Relaxed crystal structures

Sr3Ti2O7 (I4/mmm), no spin, relaxed in r2SCAN:
{"group": "I4/mmm", "cell": {"a": 3.902, "c": 20.342}, "sites": [["Sr", "2a", 0, 0, 0], ["Sr", "4e", 0, 0, 0.1843], ["Ti", "4e", 0, 0, 0.4024], ["O", "2b", 0, 0, 0.5], ["O", "4e", 0, 0, 0.3065], ["O", "8g", 0, 0.5, 0.0962]]}
